Relaxed structures: P63/mmc V2AlC(0001) on F-43m ZnS(110)

11 cells of V2AlC(0001) on 4 of ZnS(110), with [5-4-10] along [1-10]; the film is strained by +4.9% and −1.6% in the plane and −1.0% along its normal. The learned potential PET-MAD placed the film on the substrate, for up to three pairs of terminations. DFT then relaxed up to 6 Å on each side of the interface, with the rest of the substrate held and the rest of the film rigid, and the same atoms of each slab alone.

The interface (22 Al, 22 C, 40 S, 44 V and 40 Zn atoms), relaxed in r2SCAN+rVV10:
168
Lattice="7.595 0 0 0 10.7409 0 0 0 43.2" pbc="T T F"
S 3.796 4.121 6.503
S 7.593 4.121 6.503
S 3.796 9.491 6.503
S 7.593 9.491 6.503
Zn 1.896 3.067 7.068
Zn 5.693 3.067 7.068
Zn 1.896 8.438 7.068
Zn 5.693 8.438 7.068
Zn 0.002 5.366 8.443
Zn 3.799 5.366 8.443
Zn 0.002 10.737 8.443
Zn 3.799 10.737 8.443
S 1.9 1.343 8.545
S 5.697 1.343 8.545
S 1.9 6.714 8.545
S 5.697 6.714 8.545
S 0.001 4.047 10.402
S 3.799 4.047 10.402
S 0.001 9.418 10.402
S 3.799 9.418 10.402
Zn 1.9 2.696 10.451
Zn 5.697 2.696 10.451
Zn 1.9 8.066 10.451
Zn 5.697 8.066 10.451
Zn 0 0 12.322
Zn 3.798 0 12.322
S 1.899 1.343 12.322
S 5.696 1.343 12.322
Zn 0 5.37 12.322
Zn 3.798 5.37 12.322
S 1.899 6.713 12.322
S 5.696 6.713 12.322
Zn 1.899 2.685 14.221
Zn 5.696 2.685 14.221
S 0 4.028 14.221
S 3.798 4.028 14.221
Zn 1.899 8.056 14.221
Zn 5.696 8.056 14.221
S 0 9.398 14.221
S 3.798 9.398 14.221
Zn 0 0 16.119
Zn 3.798 0 16.119
S 1.899 1.343 16.119
S 5.696 1.343 16.119
Zn 0 5.37 16.119
Zn 3.798 5.37 16.119
S 1.899 6.713 16.119
S 5.696 6.713 16.119
Zn 1.899 2.685 18.018
Zn 5.696 2.685 18.018
S 0 4.028 18.018
S 3.798 4.028 18.018
Zn 1.899 8.056 18.018
Zn 5.696 8.056 18.018
S 0 9.398 18.018
S 3.798 9.398 18.018
Zn 3.758 0.045 19.874
S 5.725 1.277 19.919
S 1.858 1.361 19.942
Zn 3.834 5.406 19.884
Zn 7.589 5.437 19.852
S 1.925 6.701 19.911
S 5.7 6.771 19.976
Zn 0.035 10.673 19.954
Zn 5.796 2.675 21.739
S 3.835 3.936 21.654
S 0.004 4.129 21.726
S 3.694 9.421 21.719
Zn 1.859 2.736 21.827
S 0.051 9.307 21.848
Zn 1.919 7.833 21.935
Zn 5.625 8.151 21.879
Zn 4.127 4.487 23.827
Zn 7.006 5.008 23.785
Zn 3.846 10.358 23.822
Zn 1.006 9.907 23.867
S 1.944 1.963 24.033
S 1.898 6.529 24.001
S 6.035 2.189 24.06
S 5.045 7.531 24.104
V 0.221 2.144 25.721
V 3.655 6.146 25.702
V 2.31 0.276 25.789
V 5.064 1.114 25.847
V 5.759 3.986 25.769
V 0.976 5.181 25.818
V 1.573 8.029 25.829
V 2.939 3.055 25.865
V 6.428 7.038 25.86
V 4.427 8.985 25.892
V 7.125 9.914 25.95
C 7.404 3.783 26.838
C 5.304 5.702 26.837
C 6.684 0.844 26.912
C 4.594 2.762 26.905
C 2.557 4.747 26.871
C 0.493 6.712 26.933
C 3.229 7.709 26.895
C 1.162 9.662 26.949
C 1.829 1.825 26.978
C 5.985 8.626 26.999
C 3.909 10.605 26.955
V 0.704 0.549 28.023
V 3.484 1.496 28.044
V 6.24 2.478 28.003
V 1.379 3.46 28.008
V 4.176 4.451 27.957
V 6.928 5.373 27.986
V 2.131 6.391 28.015
V 4.835 7.308 28.024
V 0.031 8.308 28.048
V 2.774 9.317 28.016
V 5.533 10.282 28.061
Al 2.37 0.203 30.161
Al 5.131 1.179 30.161
Al 0.298 2.155 30.161
Al 3.06 3.132 30.161
Al 5.822 4.108 30.161
Al 0.989 5.085 30.161
Al 3.75 6.061 30.161
Al 6.512 7.038 30.161
Al 1.679 8.014 30.161
Al 4.441 8.991 30.161
Al 7.203 9.967 30.161
V 0.735 0.52 32.298
V 3.497 1.497 32.298
V 6.259 2.473 32.298
V 1.426 3.45 32.298
V 4.187 4.426 32.298
V 6.949 5.402 32.298
V 2.116 6.379 32.298
V 4.878 7.355 32.298
V 0.045 8.332 32.298
V 2.807 9.308 32.298
V 5.568 10.285 32.298
C 6.711 0.846 33.409
C 1.878 1.822 33.409
C 4.64 2.799 33.409
C 7.402 3.775 33.409
C 2.568 4.752 33.409
C 5.33 5.728 33.409
C 0.497 6.705 33.409
C 3.259 7.681 33.409
C 6.021 8.658 33.409
C 1.188 9.634 33.409
C 3.949 10.61 33.409
V 2.331 0.196 34.512
V 5.093 1.173 34.512
V 0.26 2.149 34.512
V 3.022 3.126 34.512
V 5.784 4.102 34.512
V 0.951 5.079 34.512
V 3.712 6.055 34.512
V 6.474 7.031 34.512
V 1.641 8.008 34.512
V 4.403 8.984 34.512
V 7.165 9.961 34.512
Al 0.708 0.51 36.702
Al 3.47 1.486 36.702
Al 6.231 2.463 36.702
Al 1.398 3.439 36.702
Al 4.16 4.416 36.702
Al 6.922 5.392 36.702
Al 2.089 6.369 36.702
Al 4.85 7.345 36.702
Al 0.017 8.322 36.702
Al 2.779 9.298 36.702
Al 5.541 10.275 36.702

The strained slab of P63/mmc V2AlC(0001) alone (22 Al, 22 C and 44 V atoms), relaxed in r2SCAN+rVV10:
88
Lattice="7.595 0 0 0 10.7409 0 0 0 24" pbc="T T F"
V 2.289 0.175 6.569
V 5.051 1.152 6.568
V 0.217 2.128 6.569
V 2.979 3.104 6.568
V 5.741 4.081 6.568
V 0.908 5.057 6.569
V 3.67 6.034 6.568
V 6.431 7.01 6.569
V 1.598 7.987 6.568
V 4.36 8.963 6.569
V 7.122 9.94 6.568
C 6.679 0.831 7.592
C 1.846 1.807 7.592
C 4.608 2.784 7.592
C 7.37 3.76 7.592
C 2.537 4.736 7.592
C 5.298 5.713 7.592
C 0.465 6.689 7.592
C 3.227 7.666 7.592
C 5.989 8.642 7.592
C 1.156 9.619 7.592
C 3.917 10.595 7.592
V 0.705 0.509 8.73
V 3.467 1.486 8.73
V 6.228 2.462 8.73
V 1.395 3.438 8.73
V 4.157 4.415 8.73
V 6.919 5.391 8.73
V 2.086 6.368 8.73
V 4.847 7.344 8.73
V 0.014 8.321 8.73
V 2.776 9.297 8.73
V 5.538 10.274 8.73
Al 2.359 0.188 10.875
Al 5.121 1.165 10.875
Al 0.288 2.141 10.875
Al 3.049 3.118 10.875
Al 5.811 4.094 10.875
Al 0.978 5.07 10.875
Al 3.74 6.047 10.875
Al 6.502 7.023 10.875
Al 1.669 8 10.875
Al 4.43 8.976 10.875
Al 7.192 9.953 10.875
V 0.725 0.506 13.012
V 3.486 1.482 13.012
V 6.248 2.459 13.012
V 1.415 3.435 13.012
V 4.177 4.412 13.012
V 6.939 5.388 13.012
V 2.105 6.365 13.012
V 4.867 7.341 13.012
V 0.034 8.318 13.012
V 2.796 9.294 13.012
V 5.558 10.27 13.012
C 6.701 0.831 14.123
C 1.867 1.808 14.123
C 4.629 2.784 14.123
C 7.391 3.761 14.123
C 2.558 4.737 14.123
C 5.32 5.714 14.123
C 0.486 6.69 14.123
C 3.248 7.667 14.123
C 6.01 8.643 14.123
C 1.177 9.62 14.123
C 3.939 10.596 14.123
V 2.321 0.182 15.226
V 5.083 1.158 15.226
V 0.25 2.135 15.226
V 3.011 3.111 15.226
V 5.773 4.088 15.226
V 0.94 5.064 15.226
V 3.702 6.041 15.226
V 6.464 7.017 15.226
V 1.63 7.993 15.226
V 4.392 8.97 15.226
V 7.154 9.946 15.226
Al 0.697 0.496 17.416
Al 3.459 1.472 17.416
Al 6.221 2.449 17.416
Al 1.387 3.425 17.416
Al 4.149 4.402 17.416
Al 6.911 5.378 17.416
Al 2.078 6.354 17.416
Al 4.84 7.331 17.416
Al 0.007 8.307 17.416
Al 2.768 9.284 17.416
Al 5.53 10.26 17.416
